Relaxed structures: Fd-3m ZnGa2O4(110) on F-43m GaAs(110)

1 cell of ZnGa2O4(110) on 2 of GaAs(110), with [1-10] along [001]; the film is strained by −4.0% and −4.0% in the plane and +3.6% along its normal. The learned potential PET-MAD placed the film on the substrate, for up to three pairs of terminations. DFT then relaxed up to 6 Å on each side of the interface, with the rest of the substrate held and the rest of the film rigid, and the same atoms of each slab alone.

The strained slab of Fd-3m ZnGa2O4(110) alone (28 Ga, 56 O and 14 Zn atoms), relaxed in r2SCAN+rVV10:
98
Lattice="0 5.6497 0 -7.9899 0 0 0 0 35.84" pbc="T T F"
O -4.583 0.984 6.971
Ga -6.251 0.978 7.45
O -0.134 0.977 7.42
Zn -3.413 0.977 8.464
O -6.446 2.317 8.821
O -2.25 2.466 8.839
O -2.25 5.138 8.839
O -6.445 5.286 8.818
Ga -0.439 2.287 8.856
Ga -0.439 5.315 8.855
Zn -5.349 3.801 9.031
O -0.362 3.802 10.063
O -0.209 0.976 10.244
Ga -2.342 3.802 10.199
Ga -6.296 0.976 10.377
O -4.392 0.976 10.432
O -4.234 3.801 10.499
O -6.241 2.273 11.846
Ga -4.274 2.373 11.831
O -2.353 2.541 11.825
Zn -7.413 3.8 11.811
O -2.353 5.061 11.825
Ga -4.275 5.228 11.832
O -6.24 5.328 11.846
Zn -1.279 0.976 11.871
O -4.365 0.977 13.193
O -4.23 3.8 13.193
Ga -6.295 0.976 13.348
Ga -2.3 3.801 13.35
O -0.236 0.975 13.504
O -0.37 3.801 13.504
Zn -3.378 0.973 14.873
O -6.349 2.255 14.871
Ga -0.303 2.388 14.873
O -2.246 2.52 14.872
Zn -5.219 3.804 14.872
O -2.242 5.076 14.872
Ga -0.303 5.213 14.873
O -6.353 5.35 14.872
O -0.235 0.975 16.241
O -0.371 3.801 16.241
Ga -6.296 0.976 16.397
Ga -2.3 3.801 16.395
O -4.365 0.976 16.551
O -4.23 3.8 16.551
Zn -1.224 0.979 17.919
O -6.237 2.252 17.919
Ga -4.298 2.388 17.92
O -2.358 2.525 17.92
Zn -7.373 3.798 17.92
O -2.354 5.08 17.918
Ga -4.298 5.213 17.92
O -6.241 5.345 17.919
O -4.365 0.977 19.288
O -4.23 3.8 19.288
Ga -6.295 0.976 19.443
Ga -2.3 3.801 19.444
O -0.236 0.975 19.599
O -0.37 3.801 19.599
Zn -3.378 0.973 20.967
O -6.349 2.255 20.966
Ga -0.303 2.388 20.967
O -2.246 2.52 20.966
Zn -5.219 3.804 20.967
O -2.242 5.076 20.967
Ga -0.303 5.213 20.967
O -6.353 5.35 20.967
O -0.235 0.975 22.335
O -0.371 3.801 22.335
Ga -6.296 0.976 22.492
Ga -2.3 3.801 22.49
O -4.365 0.976 22.646
O -4.23 3.8 22.646
Zn -1.285 0.977 23.966
O -6.24 2.275 23.993
Ga -4.274 2.372 24.01
O -2.352 2.544 24.017
Zn -7.416 3.8 24.028
O -2.352 5.059 24.016
Ga -4.273 5.229 24.009
O -6.239 5.325 23.994
O -4.228 3.801 25.341
O -4.394 0.975 25.407
Ga -6.294 0.975 25.462
O -0.205 0.974 25.589
Ga -2.339 3.803 25.643
O -0.36 3.803 25.773
Zn -5.355 3.798 26.797
O -6.453 2.315 27.015
Ga -0.434 2.287 26.98
O -2.243 2.469 27.011
O -2.243 5.136 27.013
O -6.447 5.284 27.028
Ga -0.432 5.314 26.985
Zn -3.397 0.978 27.395
Ga -6.249 0.981 28.395
O -0.133 0.977 28.419
O -4.581 1 28.877
